Relaxed structures: Fd-3m LaPt2(111) on R-3m PtCoO2(0001)

1 cell of LaPt2(111) on 4 of PtCoO2(0001), with [01-1] along [1-210]; the film is strained by +2.1% and +2.1% in the plane and −1.7% along its normal. The learned potential PET-MAD placed the film on the substrate, for up to three pairs of terminations. DFT then relaxed up to 6 Å on each side of the interface, with the rest of the substrate held and the rest of the film rigid, and the same atoms of each slab alone.

The interface (8 Co, 6 La, 16 O and 20 Pt atoms), relaxed in r2SCAN+rVV10:
50
Lattice="5.6307 0 0 -2.8154 4.8763 0 0 0 38.4" pbc="T T F"
O 1.41 0.813 7.592
O 4.225 0.813 7.592
O 0.002 3.251 7.592
O 2.818 3.251 7.592
Co 0.002 1.625 8.462
Co 2.817 1.625 8.462
Co -1.406 4.063 8.462
Co 1.409 4.063 8.462
O -1.406 2.436 9.459
O 1.409 2.436 9.459
O -2.814 4.874 9.459
O 0.002 4.874 9.459
Pt 1.407 2.437 11.429
Pt 4.223 2.437 11.429
Pt 0 4.875 11.429
Pt 2.815 4.875 11.429
O 2.815 0.004 13.429
O 5.624 0.004 13.43
O 1.404 2.44 13.426
O 4.22 2.436 13.429
Co 1.405 0.813 14.398
Co 4.219 0.815 14.408
Co -0.006 3.254 14.397
Co 2.814 3.254 14.398
O -1.411 4.066 15.339
O 0.011 1.637 15.36
O 2.796 1.637 15.36
O 1.403 4.048 15.359
Pt -0.087 1.586 17.523
Pt 2.863 1.602 17.528
Pt 1.402 4.166 17.522
Pt -1.4 4.062 17.649
La 1.358 2.477 19.691
Pt 4.193 0.84 19.856
La -1.467 4.11 20.28
Pt 2.799 1.646 22.197
Pt -0.067 1.651 22.206
Pt 1.364 4.127 22.207
La -1.434 4.092 23.746
Pt 1.374 2.469 24.381
La 4.19 0.846 24.867
Pt 2.782 3.282 26.546
Pt 1.378 0.851 26.554
Pt -0.037 3.284 26.553
La 4.183 0.842 28.24
Pt -1.444 4.095 28.706
La 1.364 2.47 29.915
Pt 2.804 0.054 30.832
Pt 5.553 0.053 30.826
Pt 4.181 2.435 30.828

The strained slab of Fd-3m LaPt2(111) alone (6 La and 12 Pt atoms), relaxed in r2SCAN+rVV10:
18
Lattice="5.6307 0 0 -2.8154 4.8763 0 0 0 25.6" pbc="T T F"
La 1.324 2.496 7.12
Pt 4.197 0.874 7.599
La -1.482 4.127 8.259
Pt -0.074 1.693 9.842
Pt 2.729 1.698 9.789
Pt 1.32 4.121 9.825
La -1.466 4.12 11.581
Pt 1.349 2.496 12.048
La 4.159 0.872 12.558
Pt 1.347 0.877 14.245
Pt -0.068 3.31 14.244
Pt 2.752 3.308 14.237
La 4.152 0.867 15.931
Pt -1.475 4.12 16.397
La 1.334 2.496 17.606
Pt 2.774 0.08 18.523
Pt 5.523 0.079 18.517
Pt 4.15 2.461 18.519

The interface (8 Co, 6 La, 16 O and 20 Pt atoms), relaxed in r2SCAN+rVV10:
50
Lattice="5.6307 0 0 -2.8154 4.8763 0 0 0 36" pbc="T T F"
Pt 0.004 0.025 6.571
Pt 2.819 0.025 6.571
Pt -1.404 2.463 6.571
Pt 1.412 2.463 6.571
O 0.002 0.003 8.677
O 2.817 0.003 8.677
O -1.406 2.441 8.677
O 1.41 2.441 8.677
Co 1.409 0.815 9.613
Co 4.224 0.815 9.613
Co 0.001 3.253 9.613
Co 2.817 3.253 9.613
O 0.002 1.627 10.574
O 2.817 1.627 10.574
O -1.406 4.066 10.574
O 1.409 4.066 10.574
Pt -0.002 1.626 12.562
Pt 2.818 1.626 12.562
Pt -1.407 4.066 12.568
Pt 1.408 4.069 12.562
O -0.006 1.624 14.562
O 2.82 1.625 14.562
O -1.409 4.066 14.574
O 1.407 4.073 14.562
Co 2.825 0.009 15.529
Co 5.618 0.009 15.53
Co 1.407 2.441 15.495
Co 4.221 2.429 15.529
O 4.221 0.816 16.523
O 0.035 3.232 16.547
O 1.405 0.856 16.551
O 2.779 3.234 16.551
La -1.399 4.06 18.293
Pt 4.217 0.817 18.66
La 1.407 2.44 18.662
Pt 2.82 0.004 20.849
Pt 5.616 0.006 20.841
Pt 4.225 2.432 20.849
La 1.401 2.442 22.378
Pt -1.42 4.072 23.038
La 4.215 0.816 23.528
Pt 1.398 0.819 25.215
Pt -0.01 3.253 25.208
Pt 2.813 3.253 25.215
La 4.208 0.819 26.901
Pt 1.396 2.443 27.367
La -1.422 4.074 28.577
Pt -0.044 1.618 29.49
Pt 2.837 1.62 29.493
Pt 1.395 4.114 29.488

The interface (8 Co, 6 La, 16 O and 20 Pt atoms), relaxed in r2SCAN+rVV10:
50
Lattice="5.6307 0 0 -2.8154 4.8763 0 0 0 38.4" pbc="T T F"
O 1.41 0.813 6.981
O 4.225 0.813 6.981
O 0.002 3.251 6.981
O 2.818 3.251 6.981
Co 0.002 1.625 7.85
Co 2.817 1.625 7.85
Co -1.406 4.063 7.85
Co 1.409 4.063 7.85
O -1.406 2.436 8.847
O 1.409 2.436 8.847
O -2.814 4.874 8.847
O 0.002 4.874 8.847
Pt 1.407 2.437 10.818
Pt 4.223 2.437 10.818
Pt 0 4.875 10.818
Pt 2.815 4.875 10.818
O -1.407 2.438 12.823
O 1.405 2.438 12.823
O -0.001 4.874 12.823
O 2.814 4.875 12.81
Co 1.401 0.81 13.792
Co 4.226 0.809 13.792
Co -0.001 3.25 13.794
Co 2.814 3.256 13.792
O -0.001 1.602 14.743
O -1.429 4.074 14.742
O 1.427 4.074 14.743
O 2.814 1.625 14.759
Pt 2.819 1.622 16.888
Pt -0.002 1.69 16.89
Pt -1.356 4.032 16.887
Pt 1.349 4.031 16.89
Pt -0.004 3.251 19.062
La 2.812 4.875 19.233
Pt 2.815 0.011 21.185
Pt 1.418 2.43 21.176
Pt 4.212 2.431 21.184
La 5.622 0.004 22.703
Pt 2.803 1.633 23.375
La -0.003 3.25 23.826
Pt 4.217 0.811 25.547
Pt 1.409 0.811 25.554
Pt 2.809 3.254 25.554
La -0.009 3.253 27.24
Pt 5.623 0.002 27.765
La 2.81 1.63 28.183
Pt 0.008 1.653 29.963
Pt -1.399 4.047 29.961
Pt 1.381 4.069 29.966
La 2.781 1.653 31.414

The strained slab of Fd-3m LaPt2(111) alone (6 La and 12 Pt atoms), relaxed in r2SCAN+rVV10:
18
Lattice="5.6307 0 0 -2.8154 4.8763 0 0 0 25.6" pbc="T T F"
Pt -0.007 3.152 6.609
La 0.016 0.266 6.929
Pt 2.829 0.019 8.756
Pt -1.421 2.499 8.808
Pt 1.404 2.471 8.807
La 0.002 0.021 10.366
Pt 2.817 1.627 10.941
La 0.009 3.256 11.465
Pt 1.414 0.811 13.144
Pt 4.222 0.811 13.137
Pt 2.814 3.254 13.144
La -0.004 3.253 14.83
Pt 5.628 0.002 15.354
La 2.815 1.63 15.773
Pt 0.013 1.653 17.552
Pt -1.394 4.047 17.55
Pt 1.386 4.069 17.556
La 2.786 1.653 19.004
